Relaxed structures from a DFT study of these cases:
- bis(tert-butylimido)bis(dimethylamido)molybdenum adsorbed on a full inhibitor layer of acetic acid (bound by AcOH → C2H3O2* + ½ H2; 5.6 per nm²) on bare TiN(100)
- the reaction Mo(NtBu)2(NMe2)2 → Mo(NtBu)2(NMe2)* + NMe2* (Mo(NtBu)2(NMe2)2 = bis(tert-butylimido)bis(dimethylamido)molybdenum) at a full inhibitor layer of acetic acid (bound by AcOH → C2H3O2* + ½ H2; 5.6 per nm²) on bare TiN(100)
- the reaction [C2H3O2]* + Mo(NtBu)2(NMe2)2 → NMe2* + [C2H3O2]Mo(NtBu)2(NMe2)* (Mo(NtBu)2(NMe2)2 = bis(tert-butylimido)bis(dimethylamido)molybdenum) at a full inhibitor layer of acetic acid (bound by AcOH → C2H3O2* + ½ H2; 5.6 per nm²) on bare TiN(100)
- bis(tert-butylimido)bis(dimethylamido)molybdenum adsorbed on a full inhibitor layer of acetic acid (bound by AcOH → C2H3O2* + ½ H2; 5.6 per nm²), less one molecule per cell, on bare TiN(100)
- the reaction Mo(NtBu)2(NMe2)2 → Mo(NtBu)2(NMe2)* + NMe2* (Mo(NtBu)2(NMe2)2 = bis(tert-butylimido)bis(dimethylamido)molybdenum) at a full inhibitor layer of acetic acid (bound by AcOH → C2H3O2* + ½ H2; 5.6 per nm²), less one molecule per cell, on bare TiN(100)
- the reaction [C2H3O2]* + Mo(NtBu)2(NMe2)2 → NMe2* + [C2H3O2]Mo(NtBu)2(NMe2)* (Mo(NtBu)2(NMe2)2 = bis(tert-butylimido)bis(dimethylamido)molybdenum) at a full inhibitor layer of acetic acid (bound by AcOH → C2H3O2* + ½ H2; 5.6 per nm²), less one molecule per cell, on bare TiN(100)

They can include metastable forms and reference structures, such as a clean host or a free molecule. Learned potentials proposed many of the starting structures, and made any amorphous part.

A slab (C30H57MoN84O18Ti80), relaxed in r2SCAN+rVV10 with the first 80 atoms held:
270
Lattice="13.3585 0 0 0 13.3585 0 0 0 30" pbc="T T F"
N 0 0 6
N 6.679 0 6
Ti 4.676 0.668 6
Ti 11.355 0.668 6
N 2.672 1.336 6
N 9.351 1.336 6
Ti 0.668 2.004 6
Ti 7.347 2.004 6
N 5.343 2.672 6
N 12.023 2.672 6
Ti 3.34 3.34 6
Ti 10.019 3.34 6
N 1.336 4.008 6
N 8.015 4.008 6
Ti 6.011 4.676 6
Ti 12.691 4.676 6
N 4.008 5.343 6
N 10.687 5.343 6
Ti 2.004 6.011 6
Ti 8.683 6.011 6
N 0 6.679 6
N 6.679 6.679 6
Ti 4.676 7.347 6
Ti 11.355 7.347 6
N 2.672 8.015 6
N 9.351 8.015 6
Ti 0.668 8.683 6
Ti 7.347 8.683 6
N 5.343 9.351 6
N 12.023 9.351 6
Ti 3.34 10.019 6
Ti 10.019 10.019 6
N 1.336 10.687 6
N 8.015 10.687 6
Ti 6.011 11.355 6
Ti 12.691 11.355 6
N 4.008 12.023 6
N 10.687 12.023 6
Ti 2.004 12.691 6
Ti 8.683 12.691 6
Ti 0 0 8.112
Ti 6.679 0 8.112
N 4.676 0.668 8.112
N 11.355 0.668 8.112
Ti 2.672 1.336 8.112
Ti 9.351 1.336 8.112
N 0.668 2.004 8.112
N 7.347 2.004 8.112
Ti 5.343 2.672 8.112
Ti 12.023 2.672 8.112
N 3.34 3.34 8.112
N 10.019 3.34 8.112
Ti 1.336 4.008 8.112
Ti 8.015 4.008 8.112
N 6.011 4.676 8.112
N 12.691 4.676 8.112
Ti 4.008 5.343 8.112
Ti 10.687 5.343 8.112
N 2.004 6.011 8.112
N 8.683 6.011 8.112
Ti 0 6.679 8.112
Ti 6.679 6.679 8.112
N 4.676 7.347 8.112
N 11.355 7.347 8.112
Ti 2.672 8.015 8.112
Ti 9.351 8.015 8.112
N 0.668 8.683 8.112
N 7.347 8.683 8.112
Ti 5.343 9.351 8.112
Ti 12.023 9.351 8.112
N 3.34 10.019 8.112
N 10.019 10.019 8.112
Ti 1.336 10.687 8.112
Ti 8.015 10.687 8.112
N 6.011 11.355 8.112
N 12.691 11.355 8.112
Ti 4.008 12.023 8.112
Ti 10.687 12.023 8.112
N 2.004 12.691 8.112
N 8.683 12.691 8.112
Ti 11.363 0.645 10.236
Ti 4.674 0.671 10.223
N 9.354 1.331 10.242
Ti 0.677 2.004 10.222
Ti 7.341 1.997 10.218
N 5.344 2.673 10.249
N 12.022 2.671 10.245
Ti 3.344 3.349 10.223
Ti 10.014 3.357 10.232
N 8.015 4.002 10.249
Ti 6.018 4.676 10.211
Ti 12.698 4.689 10.243
Ti 2.001 6.013 10.228
Ti 8.682 6.005 10.223
Ti 11.359 7.339 10.228
Ti 4.665 7.357 10.223
Ti 0.668 8.688 10.231
Ti 7.346 8.679 10.226
Ti 3.339 10.025 10.237
Ti 10.015 10.015 10.224
Ti 6.011 11.354 10.217
Ti 12.692 11.356 10.22
Ti 2.004 12.698 10.225
Ti 8.677 12.671 10.235
N 0.003 0.001 10.253
N 2.675 1.343 10.252
N 1.336 4.009 10.26
N 4.008 5.349 10.252
N 10.689 5.344 10.258
N 0.003 6.684 10.263
N 6.675 6.68 10.252
N 2.667 8.021 10.262
N 9.351 8.008 10.257
N 12.021 9.349 10.255
N 5.341 9.353 10.257
N 1.339 10.692 10.26
N 8.013 10.679 10.256
N 4.007 12.026 10.256
N 10.684 12.016 10.256
N 6.68 13.356 10.254
Ti 9.36 1.319 12.239
Ti 12.016 2.673 12.244
N 6.012 4.675 12.242
N 6.012 11.356 12.249
N 12.689 11.358 12.25
N 4.672 0.704 12.286
N 0.645 1.995 12.296
N 7.364 1.972 12.287
N 3.369 3.36 12.292
N 2.017 5.991 12.294
N 8.653 5.989 12.291
N 4.658 7.377 12.289
N 11.378 7.359 12.296
N 7.354 8.645 12.289
N 0.656 8.719 12.3
N 9.989 9.992 12.286
N 2.033 12.717 12.29
Ti 13.351 0.002 12.364
N 11.354 0.666 12.375
Ti 2.674 1.357 12.358
Ti 5.359 2.678 12.355
N 10.019 3.33 12.36
Ti 1.34 4.002 12.373
Ti 8.016 3.994 12.354
N 12.692 4.67 12.376
Ti 4.013 5.348 12.354
Ti 10.686 5.342 12.374
Ti 0.006 6.678 12.383
Ti 6.669 6.667 12.357
Ti 2.661 8.034 12.378
Ti 9.345 7.993 12.367
Ti 5.34 9.357 12.368
Ti 12.021 9.354 12.36
N 3.34 10.032 12.369
Ti 1.34 10.71 12.375
Ti 8.012 10.674 12.368
Ti 4.013 12.041 12.366
Ti 10.682 12.01 12.368
N 8.682 12.684 12.371
Ti 6.68 13.352 12.364
O 2.593 1.692 14.39
O 5.682 2.827 14.394
O 1.554 3.689 14.396
O 7.713 3.792 14.374
O 4.311 5.54 14.382
O 10.496 5.664 14.377
O 6.326 6.538 14.385
O 0.325 6.854 14.395
O 9.467 7.663 14.399
O 2.337 7.861 14.397
O 5.692 9.482 14.388
O 11.832 9.637 14.38
O 7.72 10.453 14.387
O 1.206 11.07 14.398
O 10.811 11.638 14.381
O 4.311 12.262 14.385
O 0.194 13.076 14.382
O 6.339 13.234 14.391
H 9.368 1.95 14.837
H 11.442 3.416 14.882
C 2.179 2.743 14.957
C 6.727 3.258 14.96
C 5.275 6.126 14.954
C 9.961 6.646 14.967
C 1.333 7.353 14.974
C 6.742 9.893 14.959
C 11.258 10.605 14.955
C 0.778 12.114 14.964
C 5.292 12.811 14.961
H 10.448 0.536 15.101
H 12.416 1.923 15.161
C 9.873 1.326 15.599
C 11.832 2.723 15.644
H 9.094 0.854 16.198
H 12.504 3.302 16.277
N 10.739 2.157 16.42
C 2.501 2.914 16.411
C 6.824 3.103 16.449
C 5.145 6.391 16.427
C 6.85 9.672 16.441
C 11.067 10.513 16.44
C 1.004 12.255 16.442
C 5.196 13.001 16.448
H 3.449 3.459 16.456
C 9.929 6.572 16.464
C 1.344 7.306 16.475
H 4.748 7.405 16.527
H 4.762 0.633 16.619
H 7.281 8.677 16.581
H 10.138 9.961 16.611
H 1.956 12.782 16.563
H 6.939 2.038 16.671
H 7.686 3.641 16.839
H 9.501 5.612 16.763
H 1.679 6.308 16.773
H 10.957 6.591 16.831
H 2.63 1.951 16.901
H 5.905 3.438 16.931
H 1.735 3.508 16.905
H 4.443 5.7 16.89
H 6.118 6.352 16.915
H 9.369 7.399 16.894
H 0.337 7.451 16.861
H 2.031 8.046 16.879
H 5.866 9.688 16.908
H 11.883 9.962 16.904
H 7.512 10.407 16.894
H 1.089 11.28 16.918
H 10.964 11.509 16.868
H 4.542 12.253 16.892
H 0.219 12.858 16.897
H 6.186 12.976 16.901
H 8.88 11.933 17.983
Mo 10.571 2.296 18.376
H 1.134 1.442 18.586
H 7.547 12.739 18.824
H 1.06 3.99 18.907
N 9.783 0.845 18.971
N 9.446 3.795 19.049
C 8.476 12.182 18.966
N 12.155 2.6 19.07
H 11.013 5.194 19.085
H 11.237 11.956 19.059
H 7.669 2.691 19.216
H 7.447 4.449 19.207
H 9.394 5.897 19.213
C 10.022 5.044 19.508
H 8.249 11.256 19.5
C 0.783 1.331 19.612
C 8.098 3.632 19.553
H 0.217 0.399 19.68
C 9.483 13.033 19.749
C 0.692 3.827 19.92
C 13.252 2.518 19.997
C 10.765 12.232 20.003
H 0.057 4.671 20.194
H 1.648 1.266 20.277
H 1.545 3.797 20.602
H 10.106 5.064 20.606
H 10.543 11.321 20.564
H 11.475 12.831 20.575
H 8.081 3.646 20.655
H 7.96 0.687 20.916
C 8.872 0.113 21.086
C 12.709 2.335 21.419
H 12.129 1.414 21.486
H 9.577 0.742 21.633
H 12.056 3.17 21.681
H 8.627 12.6 21.698
H 0.169 2.29 22.142

A slab (C18H27N80O18Ti80), relaxed in r2SCAN+rVV10 with the first 80 atoms held:
223
Lattice="13.3585 0 0 0 13.3585 0 0 0 25" pbc="T T F"
N 0 0 6
N 6.679 0 6
Ti 4.676 0.668 6
Ti 11.355 0.668 6
N 2.672 1.336 6
N 9.351 1.336 6
Ti 0.668 2.004 6
Ti 7.347 2.004 6
N 5.343 2.672 6
N 12.023 2.672 6
Ti 3.34 3.34 6
Ti 10.019 3.34 6
N 1.336 4.008 6
N 8.015 4.008 6
Ti 6.011 4.676 6
Ti 12.691 4.676 6
N 4.008 5.343 6
N 10.687 5.343 6
Ti 2.004 6.011 6
Ti 8.683 6.011 6
N 0 6.679 6
N 6.679 6.679 6
Ti 4.676 7.347 6
Ti 11.355 7.347 6
N 2.672 8.015 6
N 9.351 8.015 6
Ti 0.668 8.683 6
Ti 7.347 8.683 6
N 5.343 9.351 6
N 12.023 9.351 6
Ti 3.34 10.019 6
Ti 10.019 10.019 6
N 1.336 10.687 6
N 8.015 10.687 6
Ti 6.011 11.355 6
Ti 12.691 11.355 6
N 4.008 12.023 6
N 10.687 12.023 6
Ti 2.004 12.691 6
Ti 8.683 12.691 6
Ti 0 0 8.112
Ti 6.679 0 8.112
N 4.676 0.668 8.112
N 11.355 0.668 8.112
Ti 2.672 1.336 8.112
Ti 9.351 1.336 8.112
N 0.668 2.004 8.112
N 7.347 2.004 8.112
Ti 5.343 2.672 8.112
Ti 12.023 2.672 8.112
N 3.34 3.34 8.112
N 10.019 3.34 8.112
Ti 1.336 4.008 8.112
Ti 8.015 4.008 8.112
N 6.011 4.676 8.112
N 12.691 4.676 8.112
Ti 4.008 5.343 8.112
Ti 10.687 5.343 8.112
N 2.004 6.011 8.112
N 8.683 6.011 8.112
Ti 0 6.679 8.112
Ti 6.679 6.679 8.112
N 4.676 7.347 8.112
N 11.355 7.347 8.112
Ti 2.672 8.015 8.112
Ti 9.351 8.015 8.112
N 0.668 8.683 8.112
N 7.347 8.683 8.112
Ti 5.343 9.351 8.112
Ti 12.023 9.351 8.112
N 3.34 10.019 8.112
N 10.019 10.019 8.112
Ti 1.336 10.687 8.112
Ti 8.015 10.687 8.112
N 6.011 11.355 8.112
N 12.691 11.355 8.112
Ti 4.008 12.023 8.112
Ti 10.687 12.023 8.112
N 2.004 12.691 8.112
N 8.683 12.691 8.112
Ti 11.364 0.642 10.232
Ti 4.672 0.67 10.223
N 9.354 1.331 10.238
Ti 0.68 2.003 10.219
Ti 7.337 1.998 10.214
N 5.343 2.673 10.248
N 12.022 2.671 10.242
Ti 3.344 3.349 10.222
Ti 10.012 3.361 10.228
Ti 6.02 4.676 10.212
Ti 12.698 4.691 10.241
Ti 2.001 6.013 10.227
Ti 8.683 6.003 10.225
Ti 11.357 7.338 10.229
Ti 4.664 7.357 10.225
Ti 0.667 8.688 10.231
Ti 7.347 8.678 10.226
Ti 3.34 10.025 10.236
Ti 10.017 10.016 10.224
Ti 6.01 11.353 10.217
Ti 12.691 11.357 10.22
Ti 2.003 12.699 10.226
Ti 8.676 12.669 10.23
N 0.003 0.002 10.255
N 2.675 1.343 10.254
N 1.336 4.009 10.259
N 8.015 4.001 10.252
N 4.009 5.349 10.252
N 10.69 5.344 10.262
N 0.003 6.685 10.262
N 6.676 6.679 10.253
N 2.667 8.021 10.263
N 9.352 8.008 10.257
N 12.02 9.35 10.257
N 5.342 9.352 10.258
N 1.338 10.692 10.258
N 8.013 10.679 10.254
N 4.006 12.025 10.257
N 10.684 12.016 10.257
N 6.678 13.355 10.253
Ti 9.357 1.318 12.224
Ti 12.017 2.673 12.229
N 6.015 4.673 12.244
N 6.011 11.355 12.248
N 12.688 11.36 12.25
N 4.67 0.703 12.286
N 0.644 1.996 12.295
N 7.364 1.97 12.285
N 3.369 3.36 12.293
N 2.017 5.991 12.293
N 8.654 5.987 12.295
N 4.659 7.377 12.29
N 11.377 7.358 12.297
N 7.355 8.645 12.287
N 0.655 8.72 12.299
N 9.989 9.994 12.288
N 2.033 12.717 12.288
Ti 13.351 0.003 12.369
N 11.352 0.669 12.379
Ti 2.675 1.361 12.363
Ti 5.36 2.677 12.352
N 10.02 3.325 12.365
Ti 1.339 4.004 12.373
Ti 8.018 3.99 12.361
N 12.691 4.668 12.376
Ti 4.012 5.346 12.355
Ti 10.687 5.34 12.383
Ti 0.005 6.678 12.379
Ti 6.671 6.665 12.356
Ti 2.661 8.033 12.381
Ti 9.346 7.993 12.369
Ti 5.342 9.357 12.369
Ti 12.019 9.359 12.365
N 3.341 10.031 12.368
Ti 1.34 10.708 12.372
Ti 8.014 10.674 12.366
Ti 4.012 12.041 12.367
Ti 10.682 12.016 12.376
N 8.68 12.686 12.366
Ti 6.679 13.351 12.362
O 2.59 1.702 14.398
O 5.673 2.826 14.393
O 1.546 3.694 14.393
O 7.711 3.778 14.386
O 4.309 5.551 14.378
O 10.488 5.664 14.395
O 6.324 6.547 14.391
O 0.311 6.873 14.388
O 9.462 7.666 14.396
O 2.324 7.874 14.402
O 5.699 9.487 14.395
O 11.826 9.655 14.383
O 7.725 10.46 14.38
O 1.214 11.059 14.391
O 10.804 11.656 14.39
O 4.307 12.267 14.385
O 0.212 13.07 14.385
O 6.334 13.239 14.388
C 5.253 6.169 14.947
C 2.159 2.748 14.965
C 6.707 3.27 14.965
C 9.934 6.641 14.971
C 1.295 7.409 14.972
C 6.746 9.909 14.961
C 11.239 10.616 14.96
C 0.803 12.11 14.959
C 5.282 12.831 14.958
C 2.439 2.898 16.432
C 5.057 6.527 16.392
H 4.522 7.482 16.395
C 6.864 9.727 16.447
C 11.008 10.497 16.438
C 1.075 12.252 16.428
C 5.157 13.058 16.438
H 3.49 3.187 16.523
C 6.77 3.205 16.467
C 9.786 6.568 16.464
C 1.229 7.529 16.467
H 2.062 12.714 16.519
H 4.51 0.571 16.573
H 7.48 8.838 16.613
H 10.002 10.085 16.566
H 8.749 6.294 16.676
H 1.139 8.589 16.715
H 7.687 2.693 16.763
H 2.303 1.948 16.949
H 5.904 2.694 16.878
H 1.817 3.674 16.87
H 6.827 4.22 16.863
H 4.441 5.784 16.896
H 10.445 5.812 16.882
H 6.009 6.666 16.9
H 0.377 6.982 16.861
H 2.157 7.166 16.909
H 9.976 7.543 16.912
H 5.889 9.572 16.903
H 11.726 9.816 16.891
H 7.374 10.579 16.893
H 1.113 11.278 16.912
H 11.033 11.476 16.912
H 4.675 12.204 16.912
H 0.34 12.903 16.897
H 6.127 13.262 16.887

A slab (C30H57MoN84O18Ti80), relaxed in r2SCAN+rVV10 with the first 80 atoms held:
270
Lattice="13.3585 0 0 0 13.3585 0 0 0 30" pbc="T T F"
N 0 0 6
N 6.679 0 6
Ti 4.676 0.668 6
Ti 11.355 0.668 6
N 2.672 1.336 6
N 9.351 1.336 6
Ti 0.668 2.004 6
Ti 7.347 2.004 6
N 5.343 2.672 6
N 12.023 2.672 6
Ti 3.34 3.34 6
Ti 10.019 3.34 6
N 1.336 4.008 6
N 8.015 4.008 6
Ti 6.011 4.676 6
Ti 12.691 4.676 6
N 4.008 5.343 6
N 10.687 5.343 6
Ti 2.004 6.011 6
Ti 8.683 6.011 6
N 0 6.679 6
N 6.679 6.679 6
Ti 4.676 7.347 6
Ti 11.355 7.347 6
N 2.672 8.015 6
N 9.351 8.015 6
Ti 0.668 8.683 6
Ti 7.347 8.683 6
N 5.343 9.351 6
N 12.023 9.351 6
Ti 3.34 10.019 6
Ti 10.019 10.019 6
N 1.336 10.687 6
N 8.015 10.687 6
Ti 6.011 11.355 6
Ti 12.691 11.355 6
N 4.008 12.023 6
N 10.687 12.023 6
Ti 2.004 12.691 6
Ti 8.683 12.691 6
Ti 0 0 8.112
Ti 6.679 0 8.112
N 4.676 0.668 8.112
N 11.355 0.668 8.112
Ti 2.672 1.336 8.112
Ti 9.351 1.336 8.112
N 0.668 2.004 8.112
N 7.347 2.004 8.112
Ti 5.343 2.672 8.112
Ti 12.023 2.672 8.112
N 3.34 3.34 8.112
N 10.019 3.34 8.112
Ti 1.336 4.008 8.112
Ti 8.015 4.008 8.112
N 6.011 4.676 8.112
N 12.691 4.676 8.112
Ti 4.008 5.343 8.112
Ti 10.687 5.343 8.112
N 2.004 6.011 8.112
N 8.683 6.011 8.112
Ti 0 6.679 8.112
Ti 6.679 6.679 8.112
N 4.676 7.347 8.112
N 11.355 7.347 8.112
Ti 2.672 8.015 8.112
Ti 9.351 8.015 8.112
N 0.668 8.683 8.112
N 7.347 8.683 8.112
Ti 5.343 9.351 8.112
Ti 12.023 9.351 8.112
N 3.34 10.019 8.112
N 10.019 10.019 8.112
Ti 1.336 10.687 8.112
Ti 8.015 10.687 8.112
N 6.011 11.355 8.112
N 12.691 11.355 8.112
Ti 4.008 12.023 8.112
Ti 10.687 12.023 8.112
N 2.004 12.691 8.112
N 8.683 12.691 8.112
Ti 4.68 0.669 10.221
Ti 11.376 0.676 10.241
N 9.354 1.33 10.237
Ti 0.651 2.014 10.232
Ti 7.338 2.002 10.215
N 5.345 2.672 10.246
Ti 3.347 3.343 10.221
Ti 10.042 3.348 10.233
Ti 6.012 4.677 10.206
Ti 1.999 6.013 10.228
Ti 8.68 6.001 10.22
N 6.676 6.68 10.249
Ti 11.364 7.337 10.227
Ti 4.665 7.357 10.221
Ti 0.67 8.691 10.225
Ti 7.346 8.683 10.223
N 12.021 9.349 10.248
Ti 3.34 10.023 10.233
Ti 10.013 10.013 10.22
Ti 6.011 11.355 10.216
Ti 12.687 11.359 10.22
Ti 2.005 12.703 10.224
Ti 8.679 12.667 10.238
N 0.005 0.002 10.258
N 2.67 1.344 10.258
N 12.021 2.673 10.267
N 1.337 4.008 10.26
N 8.02 4 10.253
Ti 12.687 4.658 10.251
N 4.007 5.349 10.25
N 10.689 5.345 10.264
N 0.002 6.675 10.263
N 2.667 8.02 10.259
N 9.351 8.007 10.25
N 5.341 9.352 10.254
N 1.338 10.694 10.255
N 8.012 10.68 10.254
N 4.007 12.026 10.253
N 10.685 12.023 10.26
N 6.682 13.355 10.255
Ti 9.349 1.315 12.219
N 6.017 4.674 12.24
N 6.011 11.356 12.246
N 12.689 11.358 12.247
N 4.671 0.702 12.286
N 0.661 1.996 12.291
N 7.364 1.97 12.287
N 9.993 3.333 12.321
N 3.38 3.357 12.282
N 2.02 5.993 12.291
N 8.649 5.991 12.29
N 4.659 7.377 12.286
N 11.377 7.359 12.292
N 7.352 8.648 12.286
N 0.656 8.716 12.296
Ti 12.024 9.35 12.348
N 9.989 9.997 12.286
N 2.035 12.716 12.285
Ti 0 0 12.368
N 11.355 0.658 12.358
Ti 2.692 1.353 12.365
Ti 5.364 2.68 12.351
Ti 1.352 3.998 12.365
Ti 8.011 3.995 12.36
N 12.695 4.672 12.385
Ti 4.014 5.352 12.352
Ti 10.674 5.353 12.377
Ti 0.012 6.685 12.374
Ti 6.673 6.667 12.353
Ti 2.66 8.035 12.375
Ti 9.338 8.006 12.352
Ti 5.341 9.353 12.364
N 3.341 10.029 12.362
Ti 1.338 10.704 12.365
Ti 8.009 10.678 12.369
Ti 4.01 12.033 12.359
Ti 10.68 11.993 12.371
N 8.683 12.684 12.384
Ti 6.676 13.348 12.367
Ti 12.019 2.679 12.558
O 2.604 1.685 14.398
O 5.689 2.828 14.397
O 1.657 3.723 14.376
O 7.729 3.778 14.375
O 4.316 5.545 14.374
O 10.442 5.715 14.375
O 6.333 6.54 14.383
O 0.323 6.851 14.394
O 9.44 7.725 14.385
O 2.332 7.865 14.396
O 5.682 9.49 14.382
O 11.851 9.624 14.352
O 7.704 10.473 14.389
O 1.225 11.053 14.377
O 10.832 11.628 14.416
O 4.284 12.26 14.372
O 0.219 13.063 14.387
O 6.306 13.243 14.409
N 11.848 2.674 14.542
H 10.725 0.89 14.622
C 5.279 6.129 14.948
C 0.837 12.112 14.949
C 2.209 2.75 14.958
C 6.734 3.255 14.963
H 12.817 4.496 14.976
C 9.929 6.71 14.958
C 1.329 7.357 14.973
C 6.717 9.927 14.959
C 11.298 10.584 14.961
C 5.235 12.851 14.957
C 11.027 1.754 15.216
C 12.271 3.698 15.468
H 10.156 2.223 15.705
H 11.407 4.127 15.986
H 11.697 1.267 16.071
H 12.914 3.244 16.246
C 2.443 2.871 16.438
C 5.135 6.386 16.421
C 11.169 10.446 16.448
C 1.169 12.278 16.401
H 2.045 12.931 16.442
H 9.759 12.873 16.405
C 5.038 13.13 16.42
H 4.356 0.624 16.485
C 6.85 3.127 16.453
C 9.93 6.683 16.459
C 1.346 7.319 16.474
H 4.568 7.315 16.523
C 6.794 9.763 16.45
H 8.046 13.178 16.497
H 3.522 2.927 16.6
H 7.344 8.838 16.643
H 7.659 2.424 16.676
H 10.13 10.187 16.669
H 1.968 3.766 16.831
H 9.691 5.678 16.808
H 1.884 6.417 16.778
H 10.941 6.922 16.8
H 11.819 9.653 16.811
H 5.972 0.027 16.912
H 5.923 2.776 16.899
H 7.143 4.087 16.881
H 4.569 5.587 16.897
H 6.106 6.516 16.894
H 0.333 7.264 16.869
H 9.238 7.415 16.869
H 1.877 8.183 16.869
H 5.8 9.672 16.883
H 7.346 10.588 16.898
H 1.424 11.321 16.853
H 4.559 12.281 16.905
H 0.354 12.769 16.934
H 2.065 1.986 16.953
H 11.394 11.385 16.955
C 8.948 13.07 17.115
H 8.836 12.178 17.752
N 9.203 0.907 17.896
Mo 11.15 1.263 18.022
H 12.285 5.164 17.988
H 7.22 1.099 18.573
H 0.26 4.285 18.744
H 13.142 10.902 18.689
N 11.365 2.821 18.788
C 12.692 4.827 18.942
N 11.923 13.304 18.894
C 8.247 1.094 18.963
H 9.946 5.04 19.028
H 1.21 12.93 19.228
H 8.427 2.045 19.465
H 11.56 10.708 19.455
H 12.919 5.7 19.558
C 12.576 11.074 19.605
H 8.307 0.289 19.713
C 11.689 3.917 19.661
C 10.397 4.689 19.956
C 12.559 12.566 19.956
C 0.636 13.067 20.146
H 0.635 0.769 20.396
H 13.04 10.501 20.411
H 9.68 4.043 20.466
H 10.603 5.552 20.594
H 13.2 2.83 20.766
C 12.291 3.398 20.967
H 1.131 12.517 20.95
H 10.724 12.44 21.097
C 11.752 12.777 21.241
H 11.734 0.476 21.505
H 11.58 2.748 21.478
H 12.539 4.231 21.628
H 12.194 12.215 22.066
